Relaxed point defects in Cd2GeAs4 (Pnma)

Each is one defect in a periodic cell, named by the atoms that it adds and removes. Nearby atoms may have rearranged, and its site needn't be the most stable one. Unless it was free, the lattice is the bulk crystal's, which may come from another functional.

One interstitial Se atom (As32Cd16Ge8Se, charge -2), loosely relaxed in r2SCAN:
57
Lattice="7.2921 -7.4665 0 -7.2921 -7.4665 0 0 0 -12.738" pbc="T T T"
As -0.658 -1.9 -12.446
As -0.713 -9.363 -12.148
As -2.911 -5.67 -11.785
As 4.38 -5.592 -11.789
Ge -3.103 -9.366 -11.722
Ge 4.282 -9.365 -11.662
Cd 0.588 -11.5 -11.11
Cd -6.705 -7.355 -11.073
Cd 0.589 -7.225 -11.11
Cd 0.584 -3.91 -11.075
As 3.201 -11.375 -10.619
As 3.201 -7.352 -10.621
As -4.031 -7.444 -10.538
As 3.261 -3.82 -10.538
Se -1.754 -1.892 -9.42
As -0.262 -11.319 -8.557
As -0.26 -7.4 -8.559
As -0.195 -14.713 -8.498
As -0.199 -4.003 -8.499
Cd -2.924 -11.436 -8.063
Cd -2.921 -7.287 -8.06
Cd 4.262 -7.276 -8.104
Cd -3.033 -3.975 -8.102
Ge 0.634 -1.893 -7.485
Ge 0.544 -9.359 -7.373
As 1.034 -12.904 -7.253
As 1.036 -5.815 -7.255
As -4.275 -9.362 -6.925
As 2.91 -9.36 -6.871
As -2.901 -5.611 -5.867
As 4.389 -5.644 -5.866
As -0.761 -1.893 -5.451
Ge -0.516 -13.064 -5.352
Ge -0.513 -5.653 -5.354
As -0.868 -9.358 -5.328
Cd 2.91 -11.058 -4.755
Cd 2.913 -7.663 -4.756
Cd -4.234 -7.688 -4.746
Cd 3.056 -3.567 -4.747
As -6.913 -7.574 -4.222
As 0.378 -3.678 -4.221
As 0.282 -11.123 -4.084
As 0.285 -7.594 -4.087
As 3.93 -7.565 -2.259
As -3.365 -3.703 -2.256
As -3.289 -11.148 -2.235
As -3.289 -7.579 -2.233
Cd 6.58 -7.703 -1.813
Cd -0.715 -3.565 -1.813
Cd -0.651 -11.014 -1.592
Cd -0.649 -7.717 -1.597
Ge -4.288 -5.653 -1.077
Ge 3.009 -5.612 -1.084
As -4.459 -9.364 -1.045
As 2.815 -9.366 -1.028
As 0.614 -13.163 -0.574
As 0.618 -5.569 -0.578

One interstitial Se atom (As32Cd16Ge8Se), relaxed in r2SCAN:
57
Lattice="7.2921 -7.4665 0 -7.2921 -7.4665 0 0 0 -12.738" pbc="T T T"
As -0.58 -9.332 -12.271
As -0.648 -1.856 -12.194
Ge -2.947 -9.395 -11.793
Ge 4.263 -9.003 -11.838
As 4.501 -5.362 -11.804
As -2.802 -5.684 -11.626
Cd 0.441 -11.536 -11.07
Cd -6.499 -7.32 -11.085
Cd 0.724 -7.243 -11.12
Cd 0.688 -3.947 -11.1
As 3.39 -7.111 -10.595
As -3.886 -7.587 -10.528
As 3.326 -3.713 -10.527
Se 2.74 -10.003 -10.295
As -4.298 -4.919 -9.882
As -0.204 -7.375 -8.593
As 7.02 -7.379 -8.611
As -0.259 -3.812 -8.584
As -0.311 -11.261 -8.524
Cd 4.37 -7.289 -8.085
Cd -2.953 -11.34 -8.022
Cd -2.843 -7.298 -7.981
Cd -2.806 -4.029 -7.824
Ge 0.695 -9.325 -7.397
Ge 0.613 -1.849 -7.414
As 0.833 -13.072 -7.337
As 0.895 -5.584 -7.341
As 3.075 -9.358 -6.858
As -4.312 -9.293 -6.883
As 4.33 -5.6 -5.9
As -2.857 -5.687 -5.695
As -0.74 -9.312 -5.389
As -0.801 -1.88 -5.391
Ge -0.598 -13.072 -5.339
Ge -0.49 -5.611 -5.273
Cd 3.007 -3.537 -4.755
Cd 3.042 -11.051 -4.677
Cd -4.326 -7.707 -4.654
Cd 3.054 -7.68 -4.731
As 0.369 -11.136 -4.192
As -6.98 -7.55 -4.157
As 0.419 -7.565 -4.124
As 0.37 -3.626 -4.138
As -3.241 -11.054 -2.31
As 4.061 -7.445 -2.265
As -3.288 -7.475 -2.191
As -3.28 -3.628 -2.166
Cd -0.6 -10.986 -1.715
Cd 6.673 -7.67 -1.651
Cd -0.658 -7.611 -1.676
Cd -0.653 -3.505 -1.659
As 2.874 -9.226 -1.082
Ge 3.105 -5.497 -1.096
As -4.388 -9.313 -1.032
Ge -4.199 -5.562 -0.936
As 0.71 -5.554 -0.57
As 0.694 -13.073 -0.534

One interstitial Se atom (As32Cd16Ge8Se, charge -1, atomic moments summing to 0.6 μB), relaxed in r2SCAN:
57
Lattice="7.2921 -7.4665 0 -7.2921 -7.4665 0 0 0 -12.738" pbc="T T T"
As -0.809 -9.335 -12.228
As -0.606 -1.868 -12.197
Ge -3.182 -9.336 -11.796
As -2.722 -5.79 -11.812
As 4.57 -5.415 -11.811
Ge 4.304 -9.336 -11.672
Cd 0.549 -11.495 -11.078
Cd -6.613 -7.244 -11.072
Cd 0.548 -7.174 -11.077
Cd 0.679 -3.959 -11.072
As 3.45 -11.39 -10.577
As -3.99 -7.412 -10.552
As 3.451 -7.282 -10.576
As 3.302 -3.794 -10.552
Se 1.786 -9.334 -9.915
As 6.973 -7.4 -8.568
As -0.32 -3.801 -8.568
As -0.356 -11.364 -8.515
As -0.357 -7.304 -8.515
Cd -3 -11.406 -8.038
Cd -3.001 -7.264 -8.038
Cd 4.315 -7.31 -8.025
Cd -2.978 -3.894 -8.026
Ge 0.662 -9.334 -7.478
Ge 0.575 -1.867 -7.404
As 0.802 -13.107 -7.3
As 0.801 -5.562 -7.3
As -4.348 -9.335 -6.906
As 3.008 -9.335 -6.751
As -2.99 -5.579 -5.844
As 4.304 -5.623 -5.844
As -0.818 -9.335 -5.401
As -0.839 -1.868 -5.363
Ge -0.621 -13.074 -5.29
Ge -0.623 -5.596 -5.29
Cd -4.352 -7.655 -4.758
Cd 2.939 -3.549 -4.758
Cd 2.969 -11.021 -4.625
Cd 2.969 -7.648 -4.626
As 0.292 -11.114 -4.142
As -6.992 -7.558 -4.129
As 0.292 -7.555 -4.143
As 0.299 -3.645 -4.129
As -3.339 -11.109 -2.302
As -3.34 -7.561 -2.301
As 4.016 -7.545 -2.167
As -3.276 -3.658 -2.167
Cd -0.718 -10.974 -1.656
Cd -0.718 -7.697 -1.657
Cd 6.649 -7.667 -1.625
Cd -0.642 -3.538 -1.624
As -4.534 -9.336 -1.128
Ge -4.188 -5.634 -1.033
Ge 3.104 -5.569 -1.032
As 2.873 -9.335 -0.939
As 0.699 -13.037 -0.557
As 0.699 -5.634 -0.557
